Relaxed structures: P-3m1 Nd2O2S(01-11) on P42/mnm SnO2(100)

2 cells of Nd2O2S(01-11) on 4 of SnO2(100), with [1-213] along [01-2]; the film is strained by +2.7% and −1.6% in the plane and −0.3% along its normal. The learned potential PET-MAD placed the film on the substrate, for up to three pairs of terminations. DFT then relaxed up to 6 Å on each side of the interface, with the rest of the substrate held and the rest of the film rigid, and the same atoms of each slab alone.

The interface (24 Nd, 88 O, 12 S and 32 Sn atoms), relaxed in r2SCAN+rVV10:
156
Lattice="6.4097 4.7519 0 -6.4097 4.7519 0 0 0 51.2" pbc="T T F"
O -0.001 1.725 6.852
O -3.206 6.477 6.852
O -0.001 6.477 6.852
O 3.204 6.477 6.852
Sn -1.603 2.321 7.886
Sn 1.601 2.321 7.886
Sn -1.604 7.073 7.886
Sn 1.601 7.073 7.886
O -3.205 3.425 8.745
O 0 3.425 8.745
O 3.205 3.425 8.745
O 0 8.177 8.745
O -4.809 5.725 9.403
O -1.604 5.725 9.403
O 1.601 5.725 9.403
O 4.806 5.725 9.403
Sn -0.001 0.005 10.288
Sn -3.206 4.757 10.288
Sn -0.001 4.757 10.288
Sn 3.203 4.757 10.288
O -4.809 3.822 11.195
O -1.604 3.822 11.195
O 1.601 3.822 11.195
O 4.806 3.822 11.195
O 0 1.451 11.747
O -3.205 6.203 11.747
O 0 6.203 11.747
O 3.205 6.203 11.747
Sn -1.602 2.376 12.66
Sn 1.602 2.376 12.66
Sn -1.602 7.128 12.66
Sn 1.602 7.128 12.66
O -3.205 3.299 13.583
O 0 3.3 13.583
O 3.205 3.299 13.583
O 0 8.052 13.583
O -4.807 5.676 14.112
O -1.602 5.676 14.112
O 1.602 5.675 14.112
O 4.807 5.676 14.112
Sn 0 0 15.036
Sn -3.205 4.752 15.036
Sn 0 4.752 15.036
Sn 3.205 4.752 15.036
O -4.807 3.828 15.959
O -1.602 3.828 15.959
O 1.602 3.828 15.959
O 4.807 3.828 15.959
O 0 1.452 16.488
O -3.205 6.204 16.488
O 0 6.204 16.488
O 3.205 6.204 16.488
Sn -1.602 2.376 17.412
Sn 1.602 2.376 17.412
Sn -1.602 7.128 17.412
Sn 1.602 7.128 17.412
O -3.205 3.299 18.335
O 0 3.3 18.335
O 3.205 3.299 18.335
O 0 8.052 18.335
O -4.807 5.676 18.864
O -1.602 5.676 18.864
O 1.602 5.675 18.864
O 4.807 5.676 18.864
Sn 0 0 19.788
Sn -3.205 4.752 19.788
Sn 0 4.752 19.788
Sn 3.205 4.752 19.788
O -4.814 3.832 20.682
O -1.591 3.812 20.698
O 1.601 3.805 20.694
O 4.807 3.837 20.714
O -0.042 6.229 21.231
O 3.218 6.199 21.229
O 0.009 1.416 21.272
O -3.184 6.178 21.288
Sn 1.573 7.148 22.115
Sn 1.607 2.348 22.176
Sn -1.582 2.353 22.163
Sn -1.596 7.184 22.204
O -3.205 3.332 22.942
O 0.033 3.334 23.063
O 3.171 3.351 23.052
O 0.004 8.117 23.128
O 1.585 5.681 23.482
O -4.784 5.798 23.78
O -1.616 5.816 23.751
O 4.803 5.796 23.764
Sn -3.171 4.605 24.458
Sn -0.009 4.771 24.523
Sn 3.176 4.761 24.488
Sn -0.016 9.489 24.774
O -1.537 3.745 25.325
O -4.702 3.845 25.46
O 4.621 3.82 25.493
O 1.589 4.737 25.772
O -0.068 0.711 26.665
O -3.297 2.855 27.478
Nd -1.093 2.591 27.701
Nd -4.33 4.838 27.793
S -1.226 5.499 27.777
S 2.005 2.977 27.984
Nd -1.519 8.315 27.957
Nd 1.765 5.929 28.101
O 4.107 5.52 28.772
O 0.656 8.05 28.765
O -0.746 2.878 30.024
O -3.963 5.2 30.086
Nd 1.506 2.502 30.787
Nd -1.721 4.88 30.785
S 1.333 5.433 30.898
S -1.897 7.779 30.925
Nd 4.349 5.942 31.066
Nd 1.098 8.318 31.096
O 0.154 0.835 31.826
O -3.041 3.199 31.827
O 1.825 2.85 33.097
O -1.379 5.226 33.097
Nd 0.883 4.918 33.843
Nd -2.322 7.294 33.843
S 3.891 5.408 33.983
S 0.686 7.784 33.983
Nd 0.491 1.151 34.125
Nd -2.714 3.527 34.125
O -0.455 3.218 34.875
O -3.659 5.594 34.875
O 1.195 5.239 36.149
O -2.01 7.615 36.149
Nd 3.457 4.931 36.895
Nd 0.252 7.307 36.895
S 0.056 0.669 37.035
S -3.149 3.045 37.035
Nd -0.14 3.54 37.177
Nd -3.344 5.916 37.177
O 2.12 3.231 37.926
O -1.085 5.607 37.926
O 3.767 5.212 39.256
O 0.563 7.588 39.256
Nd 6.034 4.885 39.991
Nd 2.829 7.261 39.991
S -0.57 3.04 40.159
S -3.775 5.415 40.159
Nd 2.436 3.563 40.347
Nd -0.769 5.939 40.347
O 1.501 5.606 41.127
O -1.704 7.982 41.127
O -0.035 0.5 42.286
O -3.24 2.876 42.286
Nd -1.009 2.515 43.059
Nd -4.214 4.891 43.059
S 1.987 3.013 43.451
S -1.218 5.389 43.451
Nd 1.859 5.978 43.48
Nd -1.346 8.354 43.48
O 4.132 5.65 44.052
O 0.927 8.026 44.052

The strained slab of P-3m1 Nd2O2S(01-11) alone (24 Nd, 24 O and 12 S atoms), relaxed in r2SCAN+rVV10:
60
Lattice="6.4097 4.7519 0 -6.4097 4.7519 0 0 0 30.24" pbc="T T F"
O -0.167 0.427 6.755
O -3.372 2.803 6.755
Nd -1.133 2.445 7.337
Nd -4.337 4.821 7.337
S 1.982 3.051 7.369
S -1.223 5.427 7.369
Nd 1.767 5.928 7.739
Nd -1.438 8.304 7.739
O 3.984 5.556 8.474
O 0.779 7.932 8.474
O -0.739 2.845 9.619
O -3.944 5.221 9.619
Nd 1.516 2.503 10.353
Nd -1.689 4.879 10.353
S 1.336 5.411 10.551
S -1.869 7.787 10.551
Nd 4.355 5.945 10.72
Nd 1.15 8.321 10.72
O 0.189 0.843 11.431
O -3.015 3.219 11.431
O 1.843 2.845 12.708
O -1.362 5.221 12.708
Nd 0.9 4.913 13.453
Nd -2.305 7.289 13.453
S 3.908 5.403 13.593
S 0.703 7.779 13.593
Nd 0.508 1.146 13.735
Nd -2.697 3.522 13.735
O -0.438 3.213 14.485
O -3.642 5.589 14.485
O 1.212 5.233 15.76
O -1.993 7.609 15.76
Nd 3.474 4.926 16.505
Nd 0.269 7.302 16.505
S 0.073 0.664 16.645
S -3.132 3.039 16.645
Nd -0.123 3.534 16.787
Nd -3.327 5.91 16.787
O 2.137 3.226 17.537
O -1.068 5.602 17.537
O 3.784 5.207 18.866
O 0.58 7.583 18.866
Nd 6.051 4.88 19.601
Nd 2.846 7.256 19.601
S -0.553 3.034 19.769
S -3.757 5.41 19.769
Nd 2.453 3.558 19.957
Nd -0.752 5.934 19.957
O 1.518 5.601 20.738
O -1.687 7.976 20.738
O -0.018 0.495 21.896
O -3.223 2.871 21.896
Nd -0.992 2.51 22.669
Nd -4.197 4.886 22.669
S 2.004 3.008 23.061
S -1.201 5.384 23.061
Nd 1.876 5.973 23.09
Nd -1.329 8.349 23.09
O 4.149 5.645 23.662
O 0.944 8.021 23.662
